Relaxed structures from a DFT study of the reaction GaCl(g) → GaCl* (adsorption of a growth species) on clean GaAs(001)-β2(2×4)

They can include metastable forms and reference structures, such as a clean host or a free molecule. Learned potentials proposed many of the starting structures, and made any amorphous part.

A slab (As56ClGa45H24), relaxed in r2SCAN+rVV10 with the first 56 atoms held:
126
Lattice="15.9741 0 0 0 15.9741 0 0 0 25" pbc="T T F"
H 0.833 0 6
H 3.16 0 6
H 7.154 0 6
H 8.82 0 6
H 11.147 0 6
H 15.141 0 6
H 3.16 3.994 6
H 4.827 3.994 6
H 7.154 3.994 6
H 11.147 3.994 6
H 12.814 3.994 6
H 15.141 3.994 6
H 0.833 7.987 6
H 3.16 7.987 6
H 7.154 7.987 6
H 8.82 7.987 6
H 11.147 7.987 6
H 15.141 7.987 6
H 3.16 11.981 6
H 4.827 11.981 6
H 7.154 11.981 6
H 11.147 11.981 6
H 12.814 11.981 6
H 15.141 11.981 6
As 1.997 0 6.994
As 5.99 0 6.994
As 9.984 0 6.994
As 13.977 0 6.994
As 1.997 3.994 6.994
As 5.99 3.994 6.994
As 9.984 3.994 6.994
As 13.977 3.994 6.994
As 1.997 7.987 6.994
As 5.99 7.987 6.994
As 9.984 7.987 6.994
As 13.977 7.987 6.994
As 1.997 11.981 6.994
As 5.99 11.981 6.994
As 9.984 11.981 6.994
As 13.977 11.981 6.994
Ga 1.997 1.997 8.406
Ga 5.99 1.997 8.406
Ga 9.984 1.997 8.406
Ga 13.977 1.997 8.406
Ga 1.997 5.99 8.406
Ga 5.99 5.99 8.406
Ga 9.984 5.99 8.406
Ga 13.977 5.99 8.406
Ga 1.997 9.984 8.406
Ga 5.99 9.984 8.406
Ga 9.984 9.984 8.406
Ga 13.977 9.984 8.406
Ga 1.997 13.977 8.406
Ga 5.99 13.977 8.406
Ga 9.984 13.977 8.406
Ga 13.977 13.977 8.406
As 4.016 2.008 9.809
As 11.976 1.975 9.76
As 0.048 2.073 9.76
As 8.007 2.084 9.807
As 8 5.897 9.796
As 4.014 5.981 9.817
As 4.013 9.988 9.815
As 11.973 9.991 9.752
As 0.039 10.06 9.783
As 7.999 10.079 9.79
As 8.008 13.889 9.81
As 4.016 13.962 9.812
As 15.953 5.914 9.905
As 12.054 5.969 9.903
As 15.959 13.942 9.895
As 12.045 14.001 9.891
Ga 7.994 7.993 11.022
Ga 8.063 0 11.064
Ga 15.902 8.047 11.146
Ga 4.088 -0.001 11.156
Ga 12.328 0.087 11.23
Ga 15.794 0.105 11.17
Ga 4.085 7.985 11.175
Ga 12.207 8.066 11.176
Ga 12.183 3.872 11.313
Ga 4.124 3.991 11.295
Ga 12.15 11.927 11.269
Ga 4.125 11.975 11.294
Ga 15.929 3.892 11.383
Ga 8.07 3.996 11.363
Ga 15.956 11.927 11.358
Ga 8.064 11.97 11.362
As 10.043 7.979 12.342
As 10.153 0.002 12.417
As 1.961 0.01 12.454
As 1.973 7.993 12.517
As 6.092 7.98 12.483
As 6.099 15.97 12.463
As 14.045 8.84 12.711
As 14.081 0.719 12.819
As 14.04 3.256 12.837
As 2.112 3.982 12.772
As 10.09 3.989 12.775
As 14.02 11.352 12.793
As 2.113 11.976 12.776
As 10.093 11.951 12.778
As 6.083 3.995 12.852
As 6.083 11.964 12.856
Ga 2.701 1.844 13.829
Ga 9.494 1.852 13.812
Ga 2.713 6.111 13.84
Ga 2.69 14.133 13.809
Ga 9.506 14.11 13.795
Ga 9.773 6.16 13.947
Ga 2.726 9.854 13.856
Ga 9.752 9.795 13.97
Ga 6.101 1.791 14.099
Ga 6.157 6.188 14.127
Ga 6.164 9.764 14.13
Ga 6.101 14.17 14.093
Ga 12.149 8.825 14.421
Cl 11.976 6.481 14.953
As 4.158 1.244 15.613
As 8.047 1.241 15.609
As 4.177 6.72 15.609
As 8.094 6.701 15.613
As 4.188 9.233 15.622
As 8.094 9.214 15.638
As 4.151 14.71 15.599
As 8.053 14.704 15.596

A slab (As56ClGa45H24), relaxed in r2SCAN+rVV10 with the first 56 atoms held:
126
Lattice="15.9741 0 0 0 15.9741 0 0 0 25" pbc="T T F"
H 0.833 0 6
H 3.16 0 6
H 7.154 0 6
H 8.82 0 6
H 11.147 0 6
H 15.141 0 6
H 3.16 3.994 6
H 4.827 3.994 6
H 7.154 3.994 6
H 11.147 3.994 6
H 12.814 3.994 6
H 15.141 3.994 6
H 0.833 7.987 6
H 3.16 7.987 6
H 7.154 7.987 6
H 8.82 7.987 6
H 11.147 7.987 6
H 15.141 7.987 6
H 3.16 11.981 6
H 4.827 11.981 6
H 7.154 11.981 6
H 11.147 11.981 6
H 12.814 11.981 6
H 15.141 11.981 6
As 1.997 0 6.994
As 5.99 0 6.994
As 9.984 0 6.994
As 13.977 0 6.994
As 1.997 3.994 6.994
As 5.99 3.994 6.994
As 9.984 3.994 6.994
As 13.977 3.994 6.994
As 1.997 7.987 6.994
As 5.99 7.987 6.994
As 9.984 7.987 6.994
As 13.977 7.987 6.994
As 1.997 11.981 6.994
As 5.99 11.981 6.994
As 9.984 11.981 6.994
As 13.977 11.981 6.994
Ga 1.997 1.997 8.406
Ga 5.99 1.997 8.406
Ga 9.984 1.997 8.406
Ga 13.977 1.997 8.406
Ga 1.997 5.99 8.406
Ga 5.99 5.99 8.406
Ga 9.984 5.99 8.406
Ga 13.977 5.99 8.406
Ga 1.997 9.984 8.406
Ga 5.99 9.984 8.406
Ga 9.984 9.984 8.406
Ga 13.977 9.984 8.406
Ga 1.997 13.977 8.406
Ga 5.99 13.977 8.406
Ga 9.984 13.977 8.406
Ga 13.977 13.977 8.406
As 4.016 2.007 9.809
As 11.975 1.97 9.76
As 0.048 2.064 9.76
As 8.008 2.087 9.807
As 8.003 5.912 9.803
As 4.014 5.978 9.811
As 0.043 10.047 9.772
As 4.013 9.989 9.813
As 11.973 9.998 9.755
As 8.001 10.085 9.796
As 8.006 13.895 9.811
As 4.014 13.963 9.81
As 15.956 5.912 9.894
As 12.044 5.972 9.897
As 15.954 13.927 9.9
As 12.049 13.986 9.906
Ga 8.01 8.002 11.044
Ga 8.059 0.005 11.068
Ga 15.865 8.04 11.138
Ga 12.327 0.082 11.232
Ga 15.791 0.094 11.167
Ga 4.081 7.981 11.164
Ga 12.226 8.069 11.163
Ga 4.084 15.972 11.156
Ga 12.195 3.878 11.295
Ga 4.12 3.991 11.29
Ga 12.156 11.907 11.312
Ga 4.112 11.978 11.293
Ga 15.935 3.893 11.369
Ga 8.066 4.004 11.358
Ga 15.926 11.896 11.363
Ga 8.059 11.981 11.367
As 10.15 0.028 12.421
As 10.074 8.062 12.378
As 1.957 0.004 12.452
As 6.094 0 12.464
As 1.963 7.984 12.488
As 6.084 7.987 12.478
As 14.062 8.736 12.706
As 14.08 0.724 12.819
As 14.044 3.265 12.826
As 2.11 3.98 12.768
As 6.081 3.997 12.849
As 10.101 4.01 12.776
As 14.026 11.279 12.833
As 2.096 11.97 12.767
As 10.071 11.974 12.793
As 6.066 11.971 12.851
Ga 2.694 1.839 13.824
Ga 9.482 1.872 13.822
Ga 2.708 6.116 13.824
Ga 2.689 9.843 13.843
Ga 2.68 14.123 13.808
Ga 9.497 14.136 13.796
Ga 9.64 6.189 13.858
Ga 9.722 9.842 14.033
Ga 6.09 1.794 14.101
Ga 6.144 6.193 14.116
Ga 6.101 9.773 14.125
Ga 6.093 14.174 14.095
Ga 12.403 7.413 14.353
Cl 11.717 9.591 15.298
As 4.147 1.243 15.612
As 8.034 1.256 15.616
As 4.167 6.722 15.606
As 8.092 6.749 15.62
As 4.137 9.233 15.618
As 8.004 9.258 15.631
As 4.141 14.71 15.597
As 8.044 14.719 15.599

A slab (As56ClGa45H24), relaxed in r2SCAN+rVV10 with the first 56 atoms held:
126
Lattice="15.9741 0 0 0 15.9741 0 0 0 25" pbc="T T F"
H 0.833 0 6
H 3.16 0 6
H 7.154 0 6
H 8.82 0 6
H 11.147 0 6
H 15.141 0 6
H 3.16 3.994 6
H 4.827 3.994 6
H 7.154 3.994 6
H 11.147 3.994 6
H 12.814 3.994 6
H 15.141 3.994 6
H 0.833 7.987 6
H 3.16 7.987 6
H 7.154 7.987 6
H 8.82 7.987 6
H 11.147 7.987 6
H 15.141 7.987 6
H 3.16 11.981 6
H 4.827 11.981 6
H 7.154 11.981 6
H 11.147 11.981 6
H 12.814 11.981 6
H 15.141 11.981 6
As 1.997 0 6.994
As 5.99 0 6.994
As 9.984 0 6.994
As 13.977 0 6.994
As 1.997 3.994 6.994
As 5.99 3.994 6.994
As 9.984 3.994 6.994
As 13.977 3.994 6.994
As 1.997 7.987 6.994
As 5.99 7.987 6.994
As 9.984 7.987 6.994
As 13.977 7.987 6.994
As 1.997 11.981 6.994
As 5.99 11.981 6.994
As 9.984 11.981 6.994
As 13.977 11.981 6.994
Ga 1.997 1.997 8.406
Ga 5.99 1.997 8.406
Ga 9.984 1.997 8.406
Ga 13.977 1.997 8.406
Ga 1.997 5.99 8.406
Ga 5.99 5.99 8.406
Ga 9.984 5.99 8.406
Ga 13.977 5.99 8.406
Ga 1.997 9.984 8.406
Ga 5.99 9.984 8.406
Ga 9.984 9.984 8.406
Ga 13.977 9.984 8.406
Ga 1.997 13.977 8.406
Ga 5.99 13.977 8.406
Ga 9.984 13.977 8.406
Ga 13.977 13.977 8.406
As 11.964 9.95 9.742
As 4.016 2.013 9.811
As 11.976 1.961 9.756
As 0.049 2.074 9.762
As 8.006 2.08 9.8
As 8.007 5.92 9.803
As 4.017 5.989 9.82
As 4.014 9.992 9.817
As 0.038 10.06 9.794
As 8.003 10.07 9.796
As 8.005 13.891 9.805
As 4.015 13.963 9.815
As 15.958 5.932 9.906
As 12.047 5.953 9.877
As 15.952 13.941 9.912
As 12.047 13.996 9.888
Ga 8.059 0 11.062
Ga 8.064 8.002 11.072
Ga 4.087 0.002 11.157
Ga 12.331 0.081 11.234
Ga 15.794 0.111 11.179
Ga 4.104 7.992 11.182
Ga 12.217 8.016 11.17
Ga 15.894 8.059 11.174
Ga 12.061 11.904 11.234
Ga 12.198 3.872 11.28
Ga 4.124 3.999 11.297
Ga 8.063 3.998 11.338
Ga 4.126 11.977 11.3
Ga 15.937 3.905 11.373
Ga 0.041 11.918 11.389
Ga 8.05 11.973 11.352
As 10.152 0.022 12.41
As 10.125 8.022 12.405
As 1.963 0.016 12.459
As 6.098 0.002 12.463
As 1.992 8.003 12.523
As 6.121 7.999 12.482
As 14.009 8.697 12.698
As 13.952 11.224 12.7
As 14.079 0.733 12.824
As 14.041 3.269 12.821
As 2.115 3.993 12.778
As 6.091 4 12.849
As 10.095 3.986 12.763
As 2.133 11.972 12.818
As 10.058 11.958 12.758
As 6.084 11.968 12.857
Ga 2.704 1.853 13.832
Ga 9.476 1.857 13.814
Ga 2.729 6.123 13.847
Ga 9.513 6.146 13.784
Ga 2.694 14.148 13.827
Ga 9.514 14.119 13.77
Ga 2.764 9.84 13.885
Ga 6.103 1.796 14.1
Ga 6.156 6.202 14.115
Ga 6.246 9.774 14.142
Ga 10.086 9.815 14.075
Ga 6.107 14.174 14.091
Ga 12.591 9.914 14.617
As 8.045 1.238 15.614
As 4.162 1.255 15.616
As 4.206 6.721 15.619
As 8.123 6.761 15.618
As 4.255 9.232 15.633
As 8.214 9.27 15.607
As 4.164 14.723 15.608
As 8.066 14.701 15.582
Cl 13.792 9.928 16.418

A slab (As56ClGa45H24), relaxed in r2SCAN+rVV10 with the first 56 atoms held:
126
Lattice="15.9741 0 0 0 15.9741 0 0 0 25" pbc="T T F"
H 0.833 0 6
H 3.16 0 6
H 7.154 0 6
H 8.82 0 6
H 11.147 0 6
H 15.141 0 6
H 3.16 3.994 6
H 4.827 3.994 6
H 7.154 3.994 6
H 11.147 3.994 6
H 12.814 3.994 6
H 15.141 3.994 6
H 0.833 7.987 6
H 3.16 7.987 6
H 7.154 7.987 6
H 8.82 7.987 6
H 11.147 7.987 6
H 15.141 7.987 6
H 3.16 11.981 6
H 4.827 11.981 6
H 7.154 11.981 6
H 11.147 11.981 6
H 12.814 11.981 6
H 15.141 11.981 6
As 1.997 0 6.994
As 5.99 0 6.994
As 9.984 0 6.994
As 13.977 0 6.994
As 1.997 3.994 6.994
As 5.99 3.994 6.994
As 9.984 3.994 6.994
As 13.977 3.994 6.994
As 1.997 7.987 6.994
As 5.99 7.987 6.994
As 9.984 7.987 6.994
As 13.977 7.987 6.994
As 1.997 11.981 6.994
As 5.99 11.981 6.994
As 9.984 11.981 6.994
As 13.977 11.981 6.994
Ga 1.997 1.997 8.406
Ga 5.99 1.997 8.406
Ga 9.984 1.997 8.406
Ga 13.977 1.997 8.406
Ga 1.997 5.99 8.406
Ga 5.99 5.99 8.406
Ga 9.984 5.99 8.406
Ga 13.977 5.99 8.406
Ga 1.997 9.984 8.406
Ga 5.99 9.984 8.406
Ga 9.984 9.984 8.406
Ga 13.977 9.984 8.406
Ga 1.997 13.977 8.406
Ga 5.99 13.977 8.406
Ga 9.984 13.977 8.406
Ga 13.977 13.977 8.406
As 4.014 2.008 9.809
As 11.977 1.958 9.769
As 0.044 2.071 9.769
As 8.003 2.079 9.803
As 8.001 5.905 9.8
As 4.014 5.98 9.813
As 4.014 9.991 9.811
As 11.979 9.967 9.768
As 0.044 10.067 9.769
As 8.003 10.057 9.802
As 8.005 13.893 9.805
As 4.015 13.964 9.81
As 15.964 5.949 9.882
As 12.031 5.991 9.884
As 15.956 13.941 9.899
As 12.047 13.983 9.903
Ga 8.054 0 11.068
Ga 8.053 7.977 11.072
Ga 15.828 8.075 11.146
Ga 4.08 -0.001 11.155
Ga 12.328 0.068 11.249
Ga 15.781 0.1 11.182
Ga 4.087 7.986 11.165
Ga 12.251 8.057 11.22
Ga 12.118 3.896 11.27
Ga 15.959 3.936 11.338
Ga 4.114 3.993 11.291
Ga 8.047 3.994 11.349
Ga 12.194 11.893 11.293
Ga 4.108 11.977 11.289
Ga 8.051 11.973 11.345
Ga 15.919 11.917 11.365
As 10.112 7.976 12.417
As 10.144 15.968 12.422
As 1.953 0.009 12.452
As 1.959 7.997 12.467
As 6.095 7.977 12.473
As 6.089 15.972 12.465
As 14.073 0.708 12.841
As 14.033 3.331 12.776
As 2.101 3.992 12.771
As 6.068 3.998 12.848
As 10.054 3.988 12.762
As 14.075 8.684 12.773
As 14.033 11.305 12.837
As 2.096 11.976 12.765
As 6.069 11.972 12.846
As 10.08 11.966 12.778
Ga 13.71 6.047 13.408
Ga 2.687 1.846 13.824
Ga 9.483 1.848 13.807
Ga 2.697 6.139 13.814
Ga 2.695 9.844 13.831
Ga 9.472 9.823 13.822
Ga 2.675 14.126 13.806
Ga 9.47 14.114 13.804
Ga 9.787 6.142 13.989
Ga 6.089 1.797 14.097
Ga 6.136 6.192 14.124
Ga 6.104 9.769 14.112
Ga 6.083 14.174 14.097
Cl 11.919 6.161 15.09
As 4.144 1.25 15.609
As 8.035 1.252 15.608
As 4.151 6.723 15.6
As 8.067 6.698 15.616
As 4.15 9.233 15.612
As 8.047 9.211 15.63
As 4.132 14.716 15.597
As 8.029 14.715 15.607

A slab (As56ClGa45H24), relaxed in r2SCAN+rVV10 with the first 56 atoms held:
126
Lattice="15.9741 0 0 0 15.9741 0 0 0 25" pbc="T T F"
H 0.833 0 6
H 3.16 0 6
H 7.154 0 6
H 8.82 0 6
H 11.147 0 6
H 15.141 0 6
H 3.16 3.994 6
H 4.827 3.994 6
H 7.154 3.994 6
H 11.147 3.994 6
H 12.814 3.994 6
H 15.141 3.994 6
H 0.833 7.987 6
H 3.16 7.987 6
H 7.154 7.987 6
H 8.82 7.987 6
H 11.147 7.987 6
H 15.141 7.987 6
H 3.16 11.981 6
H 4.827 11.981 6
H 7.154 11.981 6
H 11.147 11.981 6
H 12.814 11.981 6
H 15.141 11.981 6
As 1.997 0 6.994
As 5.99 0 6.994
As 9.984 0 6.994
As 13.977 0 6.994
As 1.997 3.994 6.994
As 5.99 3.994 6.994
As 9.984 3.994 6.994
As 13.977 3.994 6.994
As 1.997 7.987 6.994
As 5.99 7.987 6.994
As 9.984 7.987 6.994
As 13.977 7.987 6.994
As 1.997 11.981 6.994
As 5.99 11.981 6.994
As 9.984 11.981 6.994
As 13.977 11.981 6.994
Ga 1.997 1.997 8.406
Ga 5.99 1.997 8.406
Ga 9.984 1.997 8.406
Ga 13.977 1.997 8.406
Ga 1.997 5.99 8.406
Ga 5.99 5.99 8.406
Ga 9.984 5.99 8.406
Ga 13.977 5.99 8.406
Ga 1.997 9.984 8.406
Ga 5.99 9.984 8.406
Ga 9.984 9.984 8.406
Ga 13.977 9.984 8.406
Ga 1.997 13.977 8.406
Ga 5.99 13.977 8.406
Ga 9.984 13.977 8.406
Ga 13.977 13.977 8.406
As 11.97 1.929 9.761
As 4.014 2.006 9.81
As 0.045 2.076 9.765
As 8.003 2.066 9.802
As 8.002 5.911 9.806
As 4.014 5.978 9.812
As 11.973 9.949 9.761
As 4.015 9.995 9.808
As 0.047 10.065 9.759
As 8.006 10.068 9.806
As 8.007 13.914 9.814
As 4.015 13.965 9.809
As 12.046 6.003 9.9
As 15.955 5.97 9.897
As 15.957 13.935 9.894
As 12.046 13.968 9.903
Ga 8.076 0.011 11.11
Ga 8.061 7.989 11.074
Ga 15.797 0.095 11.158
Ga 12.1 3.885 11.223
Ga 4.087 7.988 11.155
Ga 12.329 8.069 11.242
Ga 15.793 8.105 11.174
Ga 4.089 15.971 11.158
Ga 12.285 0.041 11.261
Ga 0.033 3.945 11.335
Ga 4.112 3.991 11.291
Ga 8.013 3.983 11.331
Ga 12.193 11.871 11.28
Ga 4.109 11.979 11.289
Ga 8.055 11.989 11.347
Ga 15.923 11.907 11.354
As 1.956 0.005 12.445
As 10.155 8.004 12.426
As 6.089 0 12.475
As 10.141 0.043 12.471
As 1.96 8.004 12.453
As 6.095 7.983 12.468
As 14.031 3.21 12.678
As 10.023 3.968 12.746
As 14.077 0.684 12.812
As 2.109 3.988 12.788
As 14.081 8.721 12.825
As 14.036 11.26 12.817
As 2.096 11.976 12.761
As 6.068 11.979 12.845
As 10.083 11.984 12.78
As 6.058 3.977 12.857
Ga 2.682 1.831 13.833
Ga 9.518 6.129 13.797
Ga 2.685 6.153 13.811
Ga 2.693 9.843 13.825
Ga 9.47 9.846 13.821
Ga 2.673 14.124 13.807
Ga 9.472 14.137 13.818
Ga 6.099 1.773 14.134
Ga 9.748 1.856 14.07
Ga 6.097 6.182 14.097
Ga 6.091 9.778 14.103
Ga 6.083 14.178 14.11
Ga 12.55 4.364 14.612
Cl 11.726 2.078 15.331
As 4.123 1.242 15.621
As 8 1.258 15.644
As 4.145 6.732 15.601
As 8.052 6.709 15.597
As 4.147 9.239 15.612
As 8.035 9.221 15.619
As 4.12 14.707 15.604
As 8.022 14.72 15.624

A slab (As56ClGa45H24), relaxed in r2SCAN+rVV10 with the first 56 atoms held:
126
Lattice="15.9741 0 0 0 15.9741 0 0 0 25" pbc="T T F"
H 0.833 0 6
H 3.16 0 6
H 7.154 0 6
H 8.82 0 6
H 11.147 0 6
H 15.141 0 6
H 3.16 3.994 6
H 4.827 3.994 6
H 7.154 3.994 6
H 11.147 3.994 6
H 12.814 3.994 6
H 15.141 3.994 6
H 0.833 7.987 6
H 3.16 7.987 6
H 7.154 7.987 6
H 8.82 7.987 6
H 11.147 7.987 6
H 15.141 7.987 6
H 3.16 11.981 6
H 4.827 11.981 6
H 7.154 11.981 6
H 11.147 11.981 6
H 12.814 11.981 6
H 15.141 11.981 6
As 1.997 0 6.994
As 5.99 0 6.994
As 9.984 0 6.994
As 13.977 0 6.994
As 1.997 3.994 6.994
As 5.99 3.994 6.994
As 9.984 3.994 6.994
As 13.977 3.994 6.994
As 1.997 7.987 6.994
As 5.99 7.987 6.994
As 9.984 7.987 6.994
As 13.977 7.987 6.994
As 1.997 11.981 6.994
As 5.99 11.981 6.994
As 9.984 11.981 6.994
As 13.977 11.981 6.994
Ga 1.997 1.997 8.406
Ga 5.99 1.997 8.406
Ga 9.984 1.997 8.406
Ga 13.977 1.997 8.406
Ga 1.997 5.99 8.406
Ga 5.99 5.99 8.406
Ga 9.984 5.99 8.406
Ga 13.977 5.99 8.406
Ga 1.997 9.984 8.406
Ga 5.99 9.984 8.406
Ga 9.984 9.984 8.406
Ga 13.977 9.984 8.406
Ga 1.997 13.977 8.406
Ga 5.99 13.977 8.406
Ga 9.984 13.977 8.406
Ga 13.977 13.977 8.406
As 4.013 2.004 9.808
As 11.972 1.965 9.761
As 0.047 2.076 9.758
As 8.004 2.084 9.809
As 8.002 5.903 9.804
As 4.015 5.978 9.811
As 11.973 9.949 9.76
As 4.014 9.998 9.807
As 0.047 10.064 9.757
As 8.002 10.055 9.806
As 8.004 13.896 9.809
As 4.016 13.966 9.813
As 12.048 5.99 9.911
As 15.956 5.952 9.897
As 15.957 13.941 9.896
As 12.047 13.98 9.903
Ga 8.058 0.003 11.072
Ga 8.071 7.973 11.073
Ga 4.078 0 11.16
Ga 12.333 0.074 11.229
Ga 15.783 0.105 11.16
Ga 4.076 7.99 11.152
Ga 12.319 8.066 11.242
Ga 15.771 8.093 11.158
Ga 12.185 3.883 11.289
Ga 15.907 3.919 11.348
Ga 4.095 3.989 11.285
Ga 12.209 11.877 11.264
Ga 15.916 11.91 11.345
Ga 4.101 11.979 11.29
Ga 8.056 11.972 11.345
Ga 8.071 4.001 11.36
As 10.15 0.001 12.423
As 1.943 8.006 12.439
As 10.138 7.97 12.405
As 1.95 0.014 12.451
As 6.09 7.984 12.462
As 6.089 15.971 12.468
As 14.078 0.732 12.817
As 14.034 3.27 12.82
As 2.082 3.985 12.756
As 6.061 3.975 12.836
As 10.085 3.988 12.774
As 14.076 8.723 12.822
As 14.037 11.262 12.811
As 2.089 11.982 12.76
As 6.068 11.979 12.848
As 10.092 11.976 12.769
Ga 2.681 1.851 13.824
Ga 9.486 1.853 13.812
Ga 2.628 6.141 13.794
Ga 2.669 9.842 13.814
Ga 9.501 9.825 13.781
Ga 2.672 14.132 13.803
Ga 9.47 14.122 13.801
Ga 9.795 6.142 13.973
Ga 6.08 1.784 14.112
Ga 5.968 6.167 14.063
Ga 6.043 9.775 14.095
Ga 6.079 14.18 14.108
Cl 11.549 6.346 15.47
As 7.958 6.715 15.48
As 4.133 1.246 15.615
As 8.036 1.251 15.613
As 4.074 6.722 15.597
As 4.117 9.231 15.612
As 8.041 9.223 15.586
As 4.125 14.713 15.602
As 8.032 14.715 15.611
Ga 9.892 7.357 17.266

A slab (As56ClGa45H24), relaxed in r2SCAN+rVV10 with the first 56 atoms held:
126
Lattice="15.9741 0 0 0 15.9741 0 0 0 25" pbc="T T F"
H 0.833 0 6
H 3.16 0 6
H 7.154 0 6
H 8.82 0 6
H 11.147 0 6
H 15.141 0 6
H 3.16 3.994 6
H 4.827 3.994 6
H 7.154 3.994 6
H 11.147 3.994 6
H 12.814 3.994 6
H 15.141 3.994 6
H 0.833 7.987 6
H 3.16 7.987 6
H 7.154 7.987 6
H 8.82 7.987 6
H 11.147 7.987 6
H 15.141 7.987 6
H 3.16 11.981 6
H 4.827 11.981 6
H 7.154 11.981 6
H 11.147 11.981 6
H 12.814 11.981 6
H 15.141 11.981 6
As 1.997 0 6.994
As 5.99 0 6.994
As 9.984 0 6.994
As 13.977 0 6.994
As 1.997 3.994 6.994
As 5.99 3.994 6.994
As 9.984 3.994 6.994
As 13.977 3.994 6.994
As 1.997 7.987 6.994
As 5.99 7.987 6.994
As 9.984 7.987 6.994
As 13.977 7.987 6.994
As 1.997 11.981 6.994
As 5.99 11.981 6.994
As 9.984 11.981 6.994
As 13.977 11.981 6.994
Ga 1.997 1.997 8.406
Ga 5.99 1.997 8.406
Ga 9.984 1.997 8.406
Ga 13.977 1.997 8.406
Ga 1.997 5.99 8.406
Ga 5.99 5.99 8.406
Ga 9.984 5.99 8.406
Ga 13.977 5.99 8.406
Ga 1.997 9.984 8.406
Ga 5.99 9.984 8.406
Ga 9.984 9.984 8.406
Ga 13.977 9.984 8.406
Ga 1.997 13.977 8.406
Ga 5.99 13.977 8.406
Ga 9.984 13.977 8.406
Ga 13.977 13.977 8.406
As 11.975 9.999 9.729
As 4.017 2.015 9.813
As 11.977 1.958 9.753
As 0.05 2.06 9.764
As 8.012 2.107 9.809
As 8.002 5.911 9.795
As 4.015 5.984 9.818
As 0.037 10.016 9.794
As 4.013 9.985 9.821
As 7.997 10.091 9.784
As 8.005 13.921 9.802
As 4.015 13.965 9.815
As 15.959 5.909 9.9
As 12.039 5.96 9.884
As 15.949 13.907 9.915
As 12.054 13.981 9.911
Ga 8.007 8.003 11.022
Ga 8.062 0.028 11.068
Ga 12.203 8.07 11.12
Ga 4.085 0.004 11.158
Ga 12.337 0.078 11.233
Ga 15.791 0.087 11.17
Ga 4.073 7.981 11.188
Ga 15.851 8.013 11.188
Ga 12.187 3.862 11.289
Ga 4.133 3.999 11.303
Ga 12.18 11.886 11.292
Ga 4.105 11.976 11.295
Ga 8.044 12.003 11.332
Ga 15.945 3.893 11.376
Ga 8.094 4.023 11.373
Ga 15.915 11.86 11.39
As 10.072 8.06 12.31
As 10.156 0.046 12.416
As 1.959 0.008 12.457
As 6.098 0.012 12.464
As 1.965 7.974 12.531
As 6.102 7.985 12.474
As 13.973 8.628 12.714
As 14.082 0.733 12.82
As 14.046 3.272 12.821
As 2.123 3.99 12.784
As 10.136 4.042 12.773
As 2.099 11.963 12.788
As 6.077 11.986 12.847
As 10.076 12.021 12.757
As 6.106 4.01 12.853
As 13.992 11.195 12.862
Ga 2.703 1.845 13.829
Ga 9.518 1.905 13.818
Ga 9.475 9.88 13.772
Ga 2.686 14.128 13.812
Ga 9.483 14.169 13.794
Ga 2.75 6.114 13.862
Ga 10.041 6.271 13.945
Ga 2.727 9.837 13.861
Ga 6.106 1.809 14.099
Ga 6.254 6.203 14.124
Ga 6.144 9.78 14.107
Ga 6.101 14.191 14.098
Ga 12.682 6.81 14.375
As 4.162 1.249 15.611
As 8.056 1.282 15.606
Cl 14.375 6.174 15.591
As 4.262 6.722 15.609
As 8.246 6.735 15.577
As 4.213 9.234 15.624
As 8.12 9.235 15.613
As 4.151 14.715 15.599
As 8.05 14.744 15.607
